Relaxed structures from a DFT study of one Mo atom on free-standing monolayer 1H-MoSe2 with one Mo vacancy

They can include metastable forms and reference structures, such as a clean host or a free molecule. Learned potentials proposed many of the starting structures, and made any amorphous part.

A slab (27 Mo and 54 Se atoms, net moment 2 μB), relaxed in r2SCAN+rVV10:
81
Lattice="14.8664 8.5831 0 -14.8664 8.5831 0 0 0 17" pbc="T T F"
Se -4.923 4.738 6.13
Se -8.225 4.753 6.111
Se -1.62 4.784 6.1
Se 1.672 4.799 6.08
Se 4.974 4.775 6.096
Se -9.874 7.609 6.079
Se -6.578 7.611 6.094
Se -3.282 7.625 6.101
Se 3.322 7.649 6.088
Se 6.631 7.638 6.118
Se 0.019 7.654 6.092
Se -11.553 10.488 6.094
Se -8.245 10.476 6.088
Se -4.939 10.48 6.103
Se -1.64 10.506 6.107
Se 1.666 10.518 6.096
Se 4.986 10.5 6.106
Se 8.298 10.479 6.141
Se -6.597 13.339 6.113
Se -3.311 13.34 6.114
Se -0.002 13.395 6.144
Se 3.333 13.358 6.089
Se 0.029 1.884 6.188
Se 9.94 7.617 6.199
Se -13.221 7.659 6.179
Se 11.619 10.449 6.223
Se 13.248 7.662 6.293
Mo 3.322 5.745 7.749
Mo -11.487 8.576 7.749
Mo -8.232 8.567 7.749
Mo 1.673 8.606 7.748
Mo -9.892 11.442 7.746
Mo -4.942 2.858 7.82
Mo -1.588 2.936 7.804
Mo 1.697 2.919 7.756
Mo -9.883 5.715 7.758
Mo -6.58 5.718 7.767
Mo -3.272 5.731 7.772
Mo 6.616 5.719 7.767
Mo 0.029 5.752 7.754
Mo -4.937 8.572 7.757
Mo -1.634 8.594 7.756
Mo 4.963 8.59 7.761
Mo 8.244 8.588 7.812
Mo -6.604 11.419 7.758
Mo -3.301 11.433 7.779
Mo 6.633 11.439 7.782
Mo 0.015 11.451 7.767
Mo 3.329 11.454 7.758
Mo -4.954 14.243 7.8
Mo -1.713 14.252 7.813
Mo 1.713 14.29 7.774
Mo 11.537 8.553 7.905
Se 0.061 1.895 9.364
Se -8.237 4.773 9.424
Se -4.934 4.798 9.44
Se -1.6 4.839 9.446
Se 1.679 4.805 9.422
Se 4.958 4.763 9.41
Se -13.177 7.646 9.362
Se -9.873 7.616 9.422
Se -6.588 7.627 9.417
Se -3.281 7.641 9.421
Se 3.309 7.643 9.413
Se 6.569 7.619 9.436
Se 0.028 7.658 9.409
Se -11.542 10.487 9.402
Se -8.257 10.47 9.409
Se -4.956 10.465 9.422
Se -1.631 10.487 9.424
Se 1.674 10.502 9.415
Se 4.963 10.494 9.424
Se -6.637 13.296 9.433
Se 3.348 13.349 9.434
Se 0.032 13.356 9.426
Se -1.505 16.228 9.441
Se -3.229 2.02 9.503
Se 9.781 7.513 9.513
Se 8.26 10.498 9.465
Se -3.322 13.299 9.483
Mo 11.596 8.459 10.921

A slab (27 Mo and 54 Se atoms, net moment 2 μB), relaxed in r2SCAN+rVV10:
81
Lattice="14.8664 8.5831 0 -14.8664 8.5831 0 0 0 17" pbc="T T F"
Se -6.608 7.623 6.35
Se 3.297 7.633 6.35
Se 6.605 7.623 6.35
Se -4.963 10.493 6.35
Se 4.96 10.493 6.349
Se -3.267 1.886 6.444
Se 3.263 1.886 6.443
Se -8.263 4.77 6.368
Se -4.948 4.756 6.369
Se -1.649 4.763 6.405
Se 1.646 4.763 6.405
Se 4.945 4.756 6.369
Se 8.261 4.77 6.369
Se -9.919 7.629 6.404
Se -3.3 7.634 6.35
Se -0.002 7.626 6.369
Se 9.916 7.629 6.404
Se -8.276 10.489 6.369
Se -1.647 10.504 6.369
Se 1.644 10.504 6.369
Se 8.273 10.489 6.369
Se -3.302 13.358 6.404
Se -0.002 13.396 6.442
Se 3.3 13.358 6.403
Se -0.002 1.836 6.657
Se -13.277 7.665 6.653
Se 13.275 7.666 6.656
Mo -4.962 2.864 8.05
Mo 4.959 2.864 8.049
Mo -6.602 5.721 8.017
Mo -3.316 5.749 8.03
Mo 3.312 5.749 8.029
Mo 6.599 5.721 8.017
Mo -8.233 8.579 8.029
Mo -4.957 8.584 8.005
Mo -1.655 8.59 8.017
Mo 1.653 8.59 8.017
Mo 4.954 8.583 8.005
Mo 8.23 8.579 8.029
Mo -6.613 11.439 8.017
Mo -3.323 11.422 8.029
Mo -0.002 11.439 8.049
Mo 3.32 11.422 8.028
Mo 6.61 11.439 8.017
Mo -1.686 2.929 8.117
Mo 1.683 2.928 8.116
Mo -9.892 5.711 8.055
Mo -0.002 5.745 8.056
Mo 9.889 5.711 8.056
Mo -11.49 8.577 8.115
Mo 11.487 8.578 8.116
Mo -1.695 14.244 8.115
Mo 1.693 14.244 8.114
Se -3.347 1.931 9.747
Se 3.343 1.931 9.747
Se -8.232 4.752 9.688
Se -4.965 4.785 9.688
Se 4.962 4.785 9.688
Se 8.228 4.752 9.688
Se -1.688 4.869 9.731
Se 1.685 4.868 9.73
Se -9.809 7.609 9.729
Se -6.582 7.624 9.676
Se 6.579 7.624 9.676
Se 9.806 7.609 9.73
Se -3.314 7.656 9.677
Se -0.001 7.664 9.688
Se 3.311 7.656 9.677
Se -8.242 10.489 9.688
Se -4.975 10.471 9.677
Se -1.664 10.476 9.688
Se 1.661 10.476 9.687
Se 4.972 10.47 9.676
Se 8.239 10.489 9.688
Se -3.374 13.272 9.73
Se -0.001 13.304 9.746
Se 3.372 13.272 9.729
Se -0.002 2.269 9.978
Se -12.904 7.449 9.976
Se 12.9 7.449 9.977
Mo -0.002 0.001 10.651

A slab (27 Mo and 54 Se atoms, net moment 2 μB), relaxed in r2SCAN+rVV10:
81
Lattice="14.8664 8.5831 0 -14.8664 8.5831 0 0 0 17" pbc="T T F"
Se -3.305 1.908 6.842
Se -0.002 1.909 6.842
Se 3.303 1.907 6.841
Se -4.957 4.768 6.842
Se -1.653 4.769 6.842
Se 1.651 4.769 6.842
Se 4.955 4.767 6.842
Se 8.258 4.767 6.842
Se -13.217 7.63 6.842
Se -9.913 7.629 6.841
Se -6.609 7.628 6.841
Se -3.304 7.629 6.842
Se 0 7.63 6.843
Se 3.303 7.629 6.842
Se 6.607 7.628 6.842
Se 9.909 7.629 6.843
Se 13.213 7.631 6.842
Se -8.26 10.489 6.841
Se -4.956 10.489 6.842
Se -1.653 10.491 6.842
Se 1.651 10.491 6.843
Se 4.954 10.489 6.843
Se 8.258 10.489 6.843
Se 6.605 13.35 6.842
Se -3.304 13.351 6.843
Se -0.001 13.353 6.843
Se 3.302 13.352 6.841
Mo -0.002 0.001 8.5
Mo -1.654 2.862 8.5
Mo 1.651 2.862 8.499
Mo 4.955 2.859 8.499
Mo -6.61 5.721 8.5
Mo -3.305 5.722 8.5
Mo -0.001 5.722 8.5
Mo 3.304 5.722 8.5
Mo 6.607 5.721 8.5
Mo 9.91 5.721 8.501
Mo -11.564 8.583 8.499
Mo -8.26 8.582 8.499
Mo -4.957 8.582 8.499
Mo -1.653 8.584 8.5
Mo 1.653 8.583 8.5
Mo 4.955 8.582 8.501
Mo 8.258 8.582 8.501
Mo 11.561 8.584 8.501
Mo -6.608 11.442 8.5
Mo -3.305 11.444 8.5
Mo -0.001 11.445 8.5
Mo 3.303 11.445 8.5
Mo 6.606 11.443 8.501
Mo 9.909 11.443 8.501
Mo -1.653 14.307 8.5
Mo 1.651 14.307 8.5
Mo 4.954 14.304 8.499
Se -3.305 1.908 10.159
Se -0.001 1.909 10.157
Se 3.303 1.907 10.158
Se -4.957 4.768 10.158
Se -1.653 4.769 10.158
Se 1.651 4.769 10.158
Se 4.955 4.766 10.158
Se -13.216 7.631 10.158
Se -9.912 7.629 10.157
Se -6.609 7.629 10.158
Se -3.305 7.629 10.157
Se 0 7.63 10.157
Se 3.303 7.628 10.159
Se 6.606 7.628 10.159
Se 9.91 7.629 10.159
Se 13.214 7.631 10.159
Se -8.26 10.489 10.158
Se -4.956 10.489 10.158
Se -1.652 10.491 10.158
Se 1.651 10.491 10.158
Se 4.954 10.49 10.158
Se 8.258 10.489 10.159
Se -6.608 13.349 10.158
Se -3.304 13.352 10.158
Se -0.001 13.353 10.157
Se 3.302 13.352 10.159
Se 6.605 13.351 10.159
